Relaxed structures from a DFT study of CH2CH adsorbed on Co/Si-terminated CoSi(100)

They can include metastable forms and reference structures, such as a clean host or a free molecule. Learned potentials proposed many of the starting structures, and made any amorphous part.

A slab (C2Co48H3Si48), relaxed in rev-vdW-DF2 with the first 48 atoms held:
101
Lattice="12.4992 0 0 -3.1248 9.3744 0 0 0 22.5" pbc="T T F"
Co 0 2.219 6
Co 6.25 2.219 6
Co 3.125 5.344 6
Co 9.374 5.344 6
Co 0 8.469 6
Co 6.25 8.469 6
Si 0.983 0 6.055
Si 7.232 0 6.055
Si 4.107 3.125 6.055
Si 10.357 3.125 6.055
Si 0.983 6.25 6.055
Si 7.232 6.25 6.055
Si 4.687 0.58 6.874
Si 10.937 0.58 6.874
Co 2.468 1.562 6.929
Co 8.718 1.562 6.929
Si 1.562 3.704 6.874
Si 7.812 3.704 6.874
Co -0.657 4.687 6.929
Co 5.593 4.687 6.929
Si -1.562 6.829 6.874
Si 4.687 6.829 6.874
Co 2.468 7.812 6.929
Co 8.718 7.812 6.929
Co 4.687 2.468 8.21
Co 10.937 2.468 8.21
Co 1.562 5.593 8.21
Co 7.812 5.593 8.21
Co -1.562 8.718 8.21
Co 4.687 8.718 8.21
Si 0.58 1.562 8.264
Si 6.829 1.562 8.264
Si 3.704 4.687 8.264
Si 9.954 4.687 8.264
Si 0.58 7.812 8.264
Si 6.829 7.812 8.264
Co 5.344 0 9.139
Co 11.594 0 9.139
Si 3.125 0.983 9.084
Si 9.374 0.983 9.084
Co 2.219 3.125 9.139
Co 8.469 3.125 9.139
Si 0 4.107 9.084
Si 6.25 4.107 9.084
Co -0.906 6.25 9.139
Co 5.344 6.25 9.139
Si 3.125 7.232 9.084
Si 9.374 7.232 9.084
Co 0.014 2.216 10.422
Co 6.26 2.215 10.427
Co 3.139 5.341 10.424
Co 9.391 5.358 10.431
Co 0.016 8.465 10.417
Co 6.26 8.467 10.42
Si 7.233 0 10.493
Si 4.107 3.121 10.495
Si 10.36 3.123 10.486
Si 0.985 6.247 10.492
Si 7.239 6.256 10.496
Si -2.149 9.368 10.498
Si 4.692 0.566 11.304
Si 10.95 0.574 11.317
Co 2.481 1.527 11.31
Co 8.73 1.545 11.307
Si 1.574 3.688 11.301
Si 7.817 3.695 11.301
Co -0.637 4.652 11.31
Co 5.61 4.663 11.307
Si -1.542 6.81 11.303
Si 4.694 6.822 11.298
Co 2.487 7.784 11.31
Co 8.734 7.795 11.384
Co 4.73 2.483 12.612
Co 10.978 2.498 12.601
Co 1.62 5.608 12.604
Co 7.867 5.597 12.601
Co -1.526 8.704 12.59
Co 4.738 8.747 12.614
Si 6.856 1.547 12.843
Si 3.741 4.666 12.847
Si 0.607 7.796 12.842
Si 6.851 7.799 12.796
Si 0.596 1.531 12.854
Si 9.984 4.677 12.852
Co 2.217 3.062 13.402
Co 8.457 3.078 13.419
Co -0.868 6.175 13.396
Co 5.342 6.203 13.398
Co 2.212 9.318 13.408
Si 3.207 0.929 13.467
Si 9.458 0.973 13.467
Si 0.113 4.048 13.461
Si 6.343 4.08 13.466
Si 3.231 7.194 13.467
Co 8.423 9.35 13.508
Si 9.516 7.131 13.601
C 8.664 7.97 15.045
H 7.737 7.538 15.443
H 0.741 0.164 15.464
C 9.068 9.229 15.515
H 11.592 0.37 16.269

A slab (C2Co48H3Si48), relaxed in rev-vdW-DF2 with the first 48 atoms held:
101
Lattice="12.4992 0 0 -3.1248 9.3744 0 0 0 22.5" pbc="T T F"
Co 0 2.219 6
Co 6.25 2.219 6
Co 3.125 5.344 6
Co 9.374 5.344 6
Co 0 8.469 6
Co 6.25 8.469 6
Si 0.983 0 6.055
Si 7.232 0 6.055
Si 4.107 3.125 6.055
Si 10.357 3.125 6.055
Si 0.983 6.25 6.055
Si 7.232 6.25 6.055
Si 4.687 0.58 6.874
Si 10.937 0.58 6.874
Co 2.468 1.562 6.929
Co 8.718 1.562 6.929
Si 1.562 3.704 6.874
Si 7.812 3.704 6.874
Co -0.657 4.687 6.929
Co 5.593 4.687 6.929
Si -1.562 6.829 6.874
Si 4.687 6.829 6.874
Co 2.468 7.812 6.929
Co 8.718 7.812 6.929
Co 4.687 2.468 8.21
Co 10.937 2.468 8.21
Co 1.562 5.593 8.21
Co 7.812 5.593 8.21
Co -1.562 8.718 8.21
Co 4.687 8.718 8.21
Si 0.58 1.562 8.264
Si 6.829 1.562 8.264
Si 3.704 4.687 8.264
Si 9.954 4.687 8.264
Si 0.58 7.812 8.264
Si 6.829 7.812 8.264
Co 5.344 0 9.139
Co 11.594 0 9.139
Si 3.125 0.983 9.084
Si 9.374 0.983 9.084
Co 2.219 3.125 9.139
Co 8.469 3.125 9.139
Si 0 4.107 9.084
Si 6.25 4.107 9.084
Co -0.906 6.25 9.139
Co 5.344 6.25 9.139
Si 3.125 7.232 9.084
Si 9.374 7.232 9.084
Co 0.015 2.217 10.428
Co 6.262 2.213 10.425
Co 9.384 5.34 10.423
Co 3.138 5.351 10.424
Co 0.012 8.472 10.414
Co 6.265 8.467 10.425
Si 0.984 0.003 10.498
Si 7.233 0.002 10.487
Si 4.108 3.118 10.482
Si 10.358 3.123 10.493
Si 7.235 6.248 10.494
Si 0.986 6.254 10.491
Si 10.944 0.571 11.306
Co 2.479 1.536 11.332
Co 8.735 1.535 11.307
Si 1.567 3.703 11.296
Si 7.817 3.691 11.301
Co -0.644 4.665 11.305
Co 5.608 4.659 11.299
Si -1.561 6.824 11.297
Si 4.703 6.816 11.303
Co 2.488 7.798 11.337
Co 8.739 7.787 11.31
Si 4.691 0.55 11.35
Co 4.704 2.469 12.577
Co 10.982 2.49 12.61
Co 1.614 5.618 12.606
Co 7.857 5.606 12.612
Co -1.502 8.747 12.611
Co 4.738 8.732 12.597
Si 6.844 1.515 12.837
Si 3.748 4.667 12.848
Si 0.605 7.791 12.794
Si 6.867 7.793 12.84
Si 0.606 1.553 12.861
Si 9.981 4.667 12.85
Co 2.198 3.119 13.397
Co 8.45 3.065 13.401
Co -0.915 6.203 13.397
Co 5.36 6.184 13.399
Co 8.462 9.322 13.411
Si 9.466 0.946 13.47
Si 6.331 4.037 13.456
Si 0.086 4.085 13.46
Si 3.26 7.159 13.494
Si 9.478 7.202 13.467
Co 2.283 9.219 13.519
Si 3.137 1.02 13.607
C 4.038 0.167 15.015
H 5.604 1.633 15.403
H 0.461 8.641 15.447
C 5.307 0.582 15.46
H 2.701 9.373 16.226
